Relaxed surfaces of Cs3AsTe3 (R3m)

Miller indices refer to the conventional cell with roughly a = 11.5 Å, c = 7.8 Å. A slab's termination, or an adsorbate's site, needn't be the most stable one. Unless it was free, the lattice is the bulk crystal's, which may come from another functional.

A (11-20) slab (3 As, 9 Cs and 9 Te atoms), relaxed in r2SCAN+rVV10 with the first 11 atoms held:
21
Lattice="7.2394 0 0 2.7402 7.2113 0 0 0 32.7177" pbc="T T F"
Te 6.132 0.437 12.56
Cs 7.368 4.089 12.806
Cs 2.378 0.484 14.051
Te 3.883 4.043 14.297
As 4.609 2.603 16.359
Te 7.22 2.774 16.359
Cs 8.855 6.275 16.359
Te 3.883 4.043 18.42
Cs 2.378 0.484 18.667
Cs 7.368 4.089 19.911
Te 6.132 0.437 20.158
Cs 7.397 5.495 7.852
Te 6.904 1.576 8.638
As 9.722 6.736 10.276
Cs 3.659 2.604 10.474
Te 5.02 6.239 10.572
Te 5.02 6.239 22.145
Cs 3.659 2.604 22.243
As 9.722 6.736 22.442
Te 6.904 1.576 24.079
Cs 7.397 5.495 24.865

A (12-32) slab (4 As, 12 Cs and 12 Te atoms), relaxed in r2SCAN+rVV10 with the first 10 atoms held:
28
Lattice="8.4997 0 0 -3.832 13.233 0 0 0 27.411" pbc="T T F"
As -0.231 7.645 11.738
Te 1.375 5.887 12.824
Cs -0.431 12.244 12.859
Cs 3.819 11.142 13.437
Te 5.624 4.348 13.63
Te -1.468 8.716 13.781
Cs 0.218 2.178 13.93
As 4.018 2.454 14.458
Te 5.624 0.696 15.544
Cs 3.819 7.052 15.579
Te 1.144 1.594 8.37
Cs 0.294 12.181 8.407
As 4.109 12.968 9.037
Cs -0.826 4.236 10.134
Te -2.893 11.173 10.167
Cs 3.445 3.082 10.867
Te 1.388 9.489 10.94
Te 6.5 0.778 11.017
Cs 4.55 7.587 11.068
Cs -0.561 5.966 16.114
Te -2.417 12.431 16.21
Te 2.808 3.489 16.573
Cs 0.618 10.256 16.643
As 4.492 10.524 17.128
Cs -0.385 1.735 18.148
Te -2.457 8.749 18.199
Cs 3.792 0.398 18.822
Te 3.229 11.585 19.142

A (10-11) slab (3 As, 9 Cs and 9 Te atoms), relaxed in r2SCAN+rVV10 with the first 7 atoms held:
21
Lattice="7.2394 0 0 -2.2496 6.881 0 0 0 32.3869" pbc="T T F"
Cs 0.128 0.177 14.332
As 2.359 3.253 14.927
Te 4.971 3.343 15.073
Te 1.633 5.764 15.073
Te 1.633 2.252 17.234
Cs 5.118 1.006 18.055
Cs -0.634 5.177 18.055
Cs 2.483 3.424 7.859
As 4.659 6.425 8.832
Te 6.208 2.036 8.889
Te 0.006 6.533 8.889
Te 3.876 5.346 11.119
Cs 3.903 1.451 11.796
Cs 0.166 4.161 11.796
Cs 2.843 3.921 20.43
Te 2.692 0.187 21.294
Te -0.659 2.617 21.294
As 0.055 0.075 21.401
Te 4.339 5.984 23.856
Cs 4.312 2.052 24.068
Cs 0.61 4.736 24.068

A (31-42) slab (5 As, 15 Cs and 15 Te atoms), relaxed in r2SCAN+rVV10 with the first 12 atoms held:
35
Lattice="7.2394 0 0 -1.759 18.5849 0 0 0 27.5293" pbc="T T F"
As 2.359 4.818 12.283
Cs 4.356 14.162 12.325
Te 4.971 4.951 12.392
Te -0.617 11.129 12.517
Cs 0.128 1.718 12.738
Cs 2.868 10.225 13.704
Te 3.883 0.741 13.866
Cs -0.634 7.668 14.599
As 2.85 16.908 14.557
Te 5.461 17.042 14.666
Te 1.633 4.635 14.791
Cs 0.619 13.808 15.012
Cs 3.294 14.279 7.928
Te 0.366 0.893 9.216
Cs 0.131 4.525 9.264
Te -0.336 13.928 9.402
Cs 4.004 1.857 10.027
As 0.164 11.42 10.013
Te 2.761 11.402 10.151
Cs 5.153 8.394 10.343
Cs 0.292 17.02 11.362
Te 1.68 7.184 11.462
Cs 5.095 3.847 16.003
Te 4.388 12.829 16.004
Te 0.641 10.502 16.792
Cs 1.709 1.22 16.872
Te 2.095 16.71 17.099
As 5.347 10.811 17.406
As 0.917 4.796 17.759
Cs 5.531 15.562 18.163
Te -0.43 6.794 18.401
Cs 3.055 8.318 19.098
Cs 1.915 13.05 19.101
Te 2.933 4.456 19.19
Te 5.428 11.798 19.813
